Relaxed structures from a DFT study of the etch step (*O)3Si(CH3) + HF(g) → (*O)3SiF + CH4(g) (HF replacing CH3) on amorphous SiO2 with 4.1 Si-CH3 per nm²

They can include metastable forms and reference structures, such as a clean host or a free molecule. Learned potentials proposed many of the starting structures, and made any amorphous part.

A slab (C6FH25O54Si29), relaxed in r2SCAN+rVV10 with the first 34 atoms held:
115
Lattice="12.0481 0 0 -0.1842 12.0409 0 0 0 25" pbc="T T F"
H 6.495 8.504 6
H 1.397 2.37 6.221
H 5.891 4.253 6.189
H 11.44 11.547 6.235
O 0.269 11.591 6.618
O 0.771 2.226 6.933
O 8.161 3.645 7.092
H 10.633 4.226 7.212
Si 6.606 3.958 7.436
Si 6.571 8.685 7.449
Si 0.771 0.764 7.654
O 7.192 10.182 7.744
H 2.94 4.14 7.884
Si 9.444 3.98 8.027
O 5.941 2.668 8.148
O 7.549 7.546 8.092
O 5.076 8.57 8.086
O 2.237 0.405 8.21
O 6.488 5.182 8.481
O 9.145 0.083 8.704
O 11.695 0.874 8.784
O 9.067 5.368 8.81
O 3.884 10.753 8.875
O 9.703 2.679 8.951
Si 7.654 6.183 8.968
Si 7.948 10.878 9.001
Si 3.326 0.06 9.347
Si 10.2 1.178 9.301
Si 4.285 9.267 9.312
O 8.806 9.659 9.647
O 2.968 8.441 9.835
O 6.863 11.426 10.101
O 5.329 9.28 10.562
O 2.308 11.819 10.685
Si 2.996 4.304 9.335
O 2.987 5.899 9.479
O 4.468 1.165 9.658
Si 5.357 2.518 9.667
O 4.365 3.744 9.985
O 1.776 3.632 10.172
O 7.331 6.456 10.527
Si 2.854 7.031 10.592
O 6.511 2.624 10.817
O 10.328 1.083 10.901
Si 9.223 9.486 11.203
O 1.426 6.825 11.34
O 10.703 10.05 11.433
O 11.706 3.264 11.581
O 4.149 7.028 11.582
Si 1.276 3.336 11.686
O 9.045 7.974 11.717
Si 7.102 11.451 11.713
O 9.013 3.139 11.822
Si 10.435 2.328 11.936
Si 4.982 8.399 11.917
Si 7.567 2.406 12.031
Si 7.705 7.089 11.964
Si 2.029 0.322 12.131
O 7.914 0.838 12.068
O 8.206 10.356 12.092
O 1.981 1.958 12.215
O 0.338 11.868 12.346
O 6.424 7.96 12.513
O 1.643 4.596 12.682
Si 11.454 10.625 12.74
O 5.884 11.203 12.745
Si 1.161 6.156 12.797
O 3.959 9.243 12.846
O 8.061 5.989 13.071
O 0.338 9.372 13.178
O 2.792 11.662 13.249
O 10.73 1.771 13.409
O 11.701 6.219 13.411
O 7.051 2.723 13.542
O 1.926 7.194 13.814
Si 3.385 10.307 13.932
O 10.42 11.2 13.86
H 10.391 4.312 14.175
H 8.924 3.434 14.316
Si 1.16 8.563 14.306
Si 6.003 11.176 14.409
Si 10.322 0.654 14.517
Si 8.555 5.835 14.627
H 7.12 9.064 14.709
H 8.326 10.338 14.724
O 8.756 0.966 14.847
C 9.475 4.241 14.762
O 6.206 0.661 14.92
Si 7.345 1.799 14.896
O 2.263 9.581 14.864
O 4.569 10.645 14.945
Si 11.31 6.635 14.971
O 9.724 6.949 14.999
C 7.323 10.08 15.05
O 0.019 8.067 15.362
H 6.286 5.427 15.458
H 6.731 7.126 15.606
C 7.098 6.105 15.725
H 0.363 0.773 15.771
H 9.742 3.978 15.784
H -0.037 4.398 15.827
C 11.35 0.844 16.022
H 7.303 10.085 16.143
C -0.053 5.424 16.189
H 11.048 9.152 16.242
H 0.973 5.72 16.417
H 11.178 1.812 16.498
C 7.117 2.733 16.462
H 6.096 3.119 16.5
H 7.802 3.553 16.643
H 11.123 0.055 16.739
H 7.339 5.961 16.78
F 10.511 9.725 16.76
H 11.436 5.45 17.127
H 7.22 2.013 17.278

A slab (C6FH25O54Si29), relaxed in r2SCAN+rVV10 with the first 34 atoms held:
115
Lattice="12.0481 0 0 -0.1842 12.0409 0 0 0 25" pbc="T T F"
H 6.495 8.504 6
H 1.397 2.37 6.221
H 5.891 4.253 6.189
H 11.44 11.547 6.235
O 0.269 11.591 6.618
O 0.771 2.226 6.933
O 8.161 3.645 7.092
H 10.633 4.226 7.212
Si 6.606 3.958 7.436
Si 6.571 8.685 7.449
Si 0.771 0.764 7.654
O 7.192 10.182 7.744
H 2.94 4.14 7.884
Si 9.444 3.98 8.027
O 5.941 2.668 8.148
O 7.549 7.546 8.092
O 5.076 8.57 8.086
O 2.237 0.405 8.21
O 6.488 5.182 8.481
O 9.145 0.083 8.704
O 11.695 0.874 8.784
O 9.067 5.368 8.81
O 3.884 10.753 8.875
O 9.703 2.679 8.951
Si 7.654 6.183 8.968
Si 7.948 10.878 9.001
Si 3.326 0.06 9.347
Si 10.2 1.178 9.301
Si 4.285 9.267 9.312
O 8.806 9.659 9.647
O 2.968 8.441 9.835
O 6.863 11.426 10.101
O 5.329 9.28 10.562
O 2.308 11.819 10.685
Si 2.996 4.304 9.335
O 2.987 5.899 9.48
O 4.468 1.165 9.659
Si 5.357 2.518 9.667
O 4.365 3.744 9.985
O 1.776 3.632 10.172
O 7.331 6.456 10.527
Si 2.854 7.031 10.593
O 6.511 2.625 10.816
O 10.329 1.083 10.901
Si 9.223 9.486 11.203
O 1.426 6.825 11.341
O 10.703 10.049 11.433
O 11.706 3.264 11.582
O 4.15 7.028 11.582
Si 1.276 3.336 11.687
O 9.044 7.974 11.717
Si 7.102 11.452 11.713
O 9.014 3.139 11.822
Si 10.435 2.328 11.936
Si 4.982 8.399 11.917
Si 7.567 2.406 12.03
Si 7.705 7.089 11.964
Si 2.029 0.322 12.131
O 7.915 0.838 12.067
O 8.206 10.357 12.093
O 1.98 1.957 12.215
O 0.339 11.866 12.347
O 6.424 7.961 12.513
O 1.644 4.596 12.682
Si 11.454 10.624 12.741
O 5.884 11.204 12.745
Si 1.162 6.156 12.798
O 3.959 9.243 12.846
O 8.061 5.989 13.071
O 0.337 9.37 13.179
O 2.792 11.662 13.249
O 10.731 1.77 13.408
O 11.703 6.218 13.412
O 7.051 2.723 13.541
O 1.928 7.194 13.814
Si 3.385 10.307 13.932
O 10.419 11.199 13.861
H 10.391 4.313 14.176
H 8.919 3.44 14.31
Si 1.161 8.562 14.307
Si 6.003 11.176 14.409
Si 10.322 0.654 14.517
Si 8.556 5.838 14.627
H 7.123 9.065 14.707
H 8.327 10.342 14.725
O 8.757 0.967 14.847
C 9.473 4.243 14.762
O 6.207 0.662 14.92
Si 7.345 1.799 14.896
O 2.263 9.582 14.863
O 4.57 10.645 14.945
Si 11.31 6.636 14.973
O 9.724 6.953 14.997
C 7.324 10.081 15.05
O 0.021 8.066 15.363
H 6.297 5.411 15.477
H 6.714 7.12 15.588
C 7.1 6.108 15.726
H 0.362 0.751 15.778
H 9.737 3.974 15.783
H -0.043 4.398 15.832
C 11.349 0.844 16.023
H 7.301 10.084 16.142
C -0.059 5.424 16.194
H 11.06 9.152 16.252
H 0.967 5.719 16.425
H 11.191 1.819 16.486
C 7.117 2.733 16.462
H 6.099 3.128 16.497
H 7.807 3.548 16.648
H 11.107 0.065 16.747
H 7.349 5.989 16.782
F 10.529 9.726 16.775
H 11.426 5.451 17.129
H 7.21 2.011 17.276

A slab (C5FH21O54Si29), relaxed in r2SCAN+rVV10 with the first 34 atoms held:
110
Lattice="12.0481 0 0 -0.1842 12.0409 0 0 0 25" pbc="T T F"
H 6.495 8.504 6
H 1.397 2.37 6.221
H 5.891 4.253 6.189
H 11.44 11.547 6.235
O 0.269 11.591 6.618
O 0.771 2.226 6.933
O 8.161 3.645 7.092
H 10.633 4.226 7.212
Si 6.606 3.958 7.436
Si 6.571 8.685 7.449
Si 0.771 0.764 7.654
O 7.192 10.182 7.744
H 2.94 4.14 7.884
Si 9.444 3.98 8.027
O 5.941 2.668 8.148
O 7.549 7.546 8.092
O 5.076 8.57 8.086
O 2.237 0.405 8.21
O 6.488 5.182 8.481
O 9.145 0.083 8.704
O 11.695 0.874 8.784
O 9.067 5.368 8.81
O 3.884 10.753 8.875
O 9.703 2.679 8.951
Si 7.654 6.183 8.968
Si 7.948 10.878 9.001
Si 3.326 0.06 9.347
Si 10.2 1.178 9.301
Si 4.285 9.267 9.312
O 8.806 9.659 9.647
O 2.968 8.441 9.835
O 6.863 11.426 10.101
O 5.329 9.28 10.562
O 2.308 11.819 10.685
Si 2.997 4.305 9.335
O 2.989 5.899 9.479
O 4.469 1.165 9.659
Si 5.357 2.518 9.668
O 4.367 3.745 9.985
O 1.78 3.631 10.173
O 7.321 6.46 10.523
Si 2.851 7.031 10.593
O 6.512 2.626 10.818
O 10.329 1.082 10.901
Si 9.221 9.482 11.205
O 1.422 6.82 11.338
O 10.704 10.033 11.445
O 11.706 3.268 11.574
O 4.146 7.031 11.584
Si 1.275 3.337 11.686
O 9.036 7.971 11.72
Si 7.104 11.457 11.712
O 9.018 3.143 11.819
Si 10.438 2.331 11.932
Si 4.98 8.4 11.917
Si 7.571 2.412 12.031
Si 7.695 7.084 11.96
Si 2.024 0.319 12.131
O 7.916 0.843 12.07
O 8.206 10.359 12.092
O 1.971 1.954 12.214
O 0.337 11.854 12.35
O 6.421 7.96 12.516
O 1.64 4.596 12.682
O 5.884 11.214 12.743
Si 1.17 6.158 12.803
O 3.966 9.25 12.849
Si 11.457 10.61 12.751
O 8.043 5.967 13.053
O 0.337 9.362 13.202
O 2.789 11.663 13.25
O 10.736 1.77 13.403
O 11.706 6.224 13.42
O 7.065 2.734 13.544
O 1.949 7.2 13.798
Si 3.386 10.31 13.935
O 10.416 11.195 13.866
H 10.424 4.334 14.193
H 8.963 3.441 14.349
Si 1.175 8.552 14.326
Si 6 11.191 14.405
Si 10.326 0.656 14.507
Si 8.546 5.835 14.607
H 7.107 9.073 14.721
H 8.319 10.342 14.703
C 9.504 4.266 14.775
O 6.214 0.675 14.919
O 8.765 0.969 14.851
Si 7.355 1.81 14.897
Si 11.256 6.729 14.922
O 9.678 7.009 14.936
O 2.275 9.581 14.871
O 4.57 10.662 14.946
C 7.32 10.091 15.047
O 0.057 8.035 15.38
H 6.295 5.393 15.467
H 6.696 7.104 15.564
C 7.092 6.098 15.71
H 0.365 0.672 15.776
H 9.781 4.039 15.803
C 11.359 0.829 16.014
F 11.66 5.613 15.969
H 7.301 10.111 16.14
H 11.256 1.824 16.451
C 7.136 2.74 16.466
H 6.115 3.122 16.516
H 7.822 3.561 16.641
H 11.077 0.091 16.768
H 7.345 5.988 16.765
H 7.25 2.018 17.28
